Relaxed surfaces of TlLu7Ge4O20 (P1)

Miller indices refer to the conventional cell with roughly a = 8.1 Å, b = 6.8 Å, c = 10.3 Å, alpha = 90.0°, beta = 118.6°, gamma = 65.4°. A slab's termination, or an adsorbate's site, needn't be the most stable one. Unless it was free, the lattice is the bulk crystal's, which may come from another functional.

A (10-2) slab (12 Ge, 21 Lu, 60 O and 3 Tl atoms), relaxed in r2SCAN with the first 44 atoms held:
96
Lattice="6.7878 0 0 -0.0343 12.7583 0 0 0 30.3203" pbc="T T F"
Tl 5.088 1.621 11.966
Lu 4.978 8.001 11.977
O 3.523 0.07 12.056
O 6.597 6.474 12.063
O 5.683 3.768 12.485
O 4.408 10.111 12.468
O 2.256 5.122 12.728
O 1.051 11.473 12.736
O 0.067 8.764 13.12
Lu 1.61 0.824 13.232
O 3.129 2.386 13.189
Lu 1.691 7.232 13.214
O 6.179 1.381 13.833
O 3.923 7.752 13.817
Ge 2.658 3.905 13.912
Ge 0.559 10.255 13.881
Lu 5.912 3.536 14.678
Lu 4.119 9.902 14.671
O 1.296 3.476 14.937
O 1.924 9.741 14.88
O 3.911 4.432 14.995
O 6.119 10.824 14.968
O 6.137 5.677 15.307
O 3.865 12.05 15.294
O 1.308 0.316 15.429
O 1.958 6.62 15.376
Lu 5.919 0.19 15.64
Lu 4.134 6.58 15.623
Ge 0.604 6.19 16.395
O 4.033 8.692 16.438
Ge 2.649 12.597 16.414
O 6.091 2.329 16.457
Lu 1.563 2.859 17.085
Tl 1.638 9.237 17.074
O 3.181 1.331 17.17
O 0.073 7.686 17.163
O 0.993 4.969 17.576
O 2.233 11.384 17.592
O 4.423 6.331 17.844
O 5.594 12.738 17.836
O 3.439 3.621 18.228
Lu 5.063 2.09 18.322
Lu 4.948 8.44 18.34
O 6.467 10.002 18.297
O 5.22 10.483 7.722
O 3.97 1.263 7.799
O 4.928 4.091 7.779
O 6.126 7.644 7.78
Lu 4.805 6.112 8.327
Lu 5.292 12.484 8.309
Ge 4.208 2.765 8.626
Ge 5.899 9.156 8.604
O 0.513 0.285 8.704
O 2.823 6.653 8.731
O 2.767 3.297 9.502
O 0.577 9.659 9.47
Lu 0.816 2.24 9.583
Lu 2.542 8.626 9.575
O 5.4 2.242 9.889
O 4.726 8.663 9.879
O 0.522 4.437 10.193
O 2.799 10.82 10.187
O 4.692 5.559 10.435
Lu 0.834 11.744 10.436
O 5.427 11.853 10.388
Lu 2.494 5.359 10.466
O 0.82 1.104 11.3
Ge 6.101 4.977 11.32
O 2.645 7.536 11.342
Ge 4.029 11.333 11.304
O 0.603 2.54 18.95
Ge 3.96 5.106 18.978
O 2.652 8.947 18.959
Ge 5.995 11.523 19.005
O 5.371 4.512 19.83
Lu 0.744 4.715 19.846
O 4.606 10.976 19.941
Lu 2.417 11.114 19.85
O 2.721 5.661 20.071
O 0.455 12.027 20.108
O 5.348 1.341 20.393
O 4.646 7.792 20.449
Lu 0.735 1.45 20.711
Lu 2.462 7.813 20.706
O 2.708 0.429 20.838
O 0.489 6.784 20.828
O 0.516 3.401 21.583
O 2.725 9.785 21.566
Ge 4.201 0.898 21.669
Ge 5.828 7.294 21.699
Lu 4.698 10.329 22.014
Tl 5.256 3.972 22.128
O 3.942 2.41 22.549
O 6.029 8.784 22.558
O 4.787 12.337 22.6
O 5.131 6.002 22.66

A (110) slab (8 Ge, 14 Lu, 40 O and 2 Tl atoms), relaxed in r2SCAN with the first 22 atoms held:
64
Lattice="8.0125 0 0 3.0547 9.2684 0 0 0 26.4415" pbc="T T F"
Lu 1.552 1.367 11.436
Ge 6.404 2.904 11.533
O 4.215 6.386 11.483
Lu 8.203 8.913 11.79
Lu 8.394 5.532 11.964
O 2.237 4.235 12.196
O 9.655 7.311 12.424
O 6.222 1.483 12.518
O 6.717 4.277 12.566
Ge 3.364 7.291 12.694
O 4.046 8.888 12.865
O 1.897 1.879 13.576
Ge 2.585 3.475 13.743
O 7.313 6.467 13.853
O 7.727 9.265 13.929
O 4.292 3.409 14.082
O 3.749 6.544 14.25
Tl 5.593 5.244 14.494
Lu 5.741 1.831 14.651
O 1.703 4.394 14.93
Ge 7.557 7.848 14.922
Lu 1.342 0.126 15.012
O 4.753 2.882 7.696
O 7.881 1.505 8.001
O 10.153 7.879 8.049
O 7.173 4.676 8.16
O 6.722 8.404 8.386
Ge 5.546 4.182 8.455
Tl 8.34 6.975 8.733
Lu 8.677 3.257 8.785
Ge 7.446 0.099 8.898
O 4.684 5.632 8.928
Lu 4.1 1.232 9.01
O 2.512 2.637 9.673
O 9.343 5.279 9.797
O 5.962 0.412 9.867
Lu 5.416 7.57 9.939
O 3.829 9.077 10.03
O 5.219 3.305 10.274
Lu 3.298 4.662 10.375
O 7.958 2.758 10.713
O 3.349 0.361 10.927
O 7.344 7.025 10.853
O 7.591 1.212 15.507
O 6.004 7.997 15.726
O 6.52 3.738 15.767
Lu 2.653 6.083 16.078
O 8.722 7.386 16.169
O 2.182 1.679 16.406
O 4.975 0.969 16.535
Lu 8.576 3.135 16.492
O 3.43 8.175 16.74
O 4.525 5.521 16.837
Lu 6.837 0.316 17.458
Ge 3.526 1.371 17.539
O 9.267 5.11 17.525
Lu 5.261 7.509 17.647
Lu 5.722 3.936 17.803
O 7.262 2.39 18.027
Ge 8.411 6.574 17.971
O 4.036 2.83 18.314
O 6.781 6.041 18.293
O 6.1 9.25 18.444
O 9.197 7.882 18.73

A (010) slab (8 Ge, 14 Lu, 40 O and 2 Tl atoms), relaxed in r2SCAN with the first 23 atoms held:
64
Lattice="7.9939 0 0 3.0909 9.2975 0 0 0 26.5239" pbc="T T F"
O 5.147 5.881 11.021
Lu 6.91 4.796 11.502
Ge 2.035 3.216 11.641
O 7.25 9.053 11.573
Lu 3.275 6.514 11.853
Lu 8.043 0.618 12.003
O 6.16 1.819 12.289
O 9.849 8.133 12.441
O 2.184 4.681 12.571
O 1.768 1.851 12.697
Ge 8.145 8.204 12.798
O 7.45 6.59 12.952
O 6.518 4.233 13.572
Ge 5.804 2.654 13.793
O 4.17 9.016 13.884
O 3.716 6.192 14.008
O 4.095 2.727 14.138
O 7.788 9.031 14.296
Lu 2.81 0.948 14.58
Lu 2.68 4.339 14.726
Ge 3.905 7.647 14.933
O 6.686 1.8 15.023
Tl 7.055 6.08 15.061
O 3.673 3.208 7.764
O 8.565 4.644 8.109
O 1.235 1.412 8.235
O 9.561 7.528 8.225
O 4.813 7.075 8.432
Ge 2.863 1.937 8.608
Lu 3.263 8.612 8.76
Lu 7.743 2.895 8.883
Tl 4.404 4.979 8.916
O 3.721 0.456 8.987
Ge 9.071 6.049 8.982
O 7.057 0.887 9.834
O 5.899 3.511 9.784
O 2.502 5.641 9.988
O 7.752 6.351 10.145
Lu 6.111 7.776 10.065
O 3.144 2.677 10.37
Lu 5.114 1.439 10.452
O 8.456 3.3 10.833
O 4.078 8.424 10.768
O 8.832 4.993 15.617
O 5.502 7.585 15.705
O 1.86 2.446 15.799
Lu 5.738 0.109 16.15
O 2.801 8.112 16.234
O 6.199 4.471 16.462
Lu 7.838 3.047 16.561
O 3.425 5.201 16.61
O 3.787 0.691 16.722
O 8.109 7.389 16.933
O 7.128 1.065 17.619
Ge 4.878 4.809 17.602
Lu 9.593 5.885 17.572
Lu 6.208 7.972 17.677
Lu 2.673 2.265 17.826
Ge 3.101 8.904 18.041
O 9.145 3.803 18.112
O 1.643 0.166 18.349
O 4.378 3.345 18.377
O 5.376 6.228 18.45
O 10.38 7.566 18.816

A (001) slab (8 Ge, 14 Lu, 40 O and 2 Tl atoms), relaxed in r2SCAN with the first 34 atoms held:
64
Lattice="6.7878 0 0 3.3721 7.2479 0 0 0 32.8864" pbc="T T F"
Lu 5.141 0.707 11.771
Lu 5.013 6.538 12.107
O 7.361 3.949 12.482
O 9.541 6.472 12.926
O 3.259 0.434 13.123
O 4.746 4.586 13.197
Lu 2.574 4.361 13.338
O 5.706 1.862 13.604
Ge 6.108 3.56 13.621
Ge 2.761 0.96 14.712
O 2.346 2.651 14.73
Lu 5.997 0.165 15.013
O 4.758 7.175 15.074
O 6.579 4.128 15.205
O 2.841 5.295 15.456
O 3.977 0.559 15.892
Lu 5.06 5.267 16.275
Tl 8.538 3.809 16.611
O 6.232 1.199 16.988
O 4.145 3.748 17.447
O 6.973 4.972 17.641
Lu 4.231 1.644 17.848
O 2.036 1.905 17.813
O 4.535 6.413 18.113
Ge 0.671 0.836 18.159
Ge 7.504 5.492 19.241
O 7.893 7.19 19.263
Lu 4.246 4.671 19.513
O 8.858 4.469 19.66
O 6.967 1.358 19.75
O 4.035 2.567 19.969
O 6.249 5.089 20.374
Lu 1.803 2.511 20.762
Lu 5.091 1.094 21.098
O 5.86 6.664 8.035
Tl 5.376 2.184 8.137
O 7.352 1.881 8.335
O 3.666 3.218 8.578
O 8.661 7.159 8.581
Lu 4.027 7.044 8.945
Ge 7.178 6.28 9.08
O 7.546 4.609 9.253
Ge 4.055 3.694 10.262
O 4.382 5.381 10.347
Lu 7.63 2.938 10.461
O 5.416 2.645 10.642
O 6.857 6.957 10.702
O 0.543 0.745 10.917
O 2.806 3.244 11.368
O 4.13 5.485 21.682
O 2.74 0.903 21.901
O 6.69 2.279 21.989
O 8.399 6.494 22.408
Lu 6.131 5.999 22.506
O 2.23 3.57 22.615
Ge 2.829 5.187 22.789
Ge 6.293 2.791 23.624
O 4.679 2.052 23.774
Lu 2.513 1.722 23.861
O 6.392 4.451 23.901
O 3.123 5.624 24.432
O 6.615 7.137 24.479
Lu 5.307 0.075 24.568
O 7.177 1.6 24.61
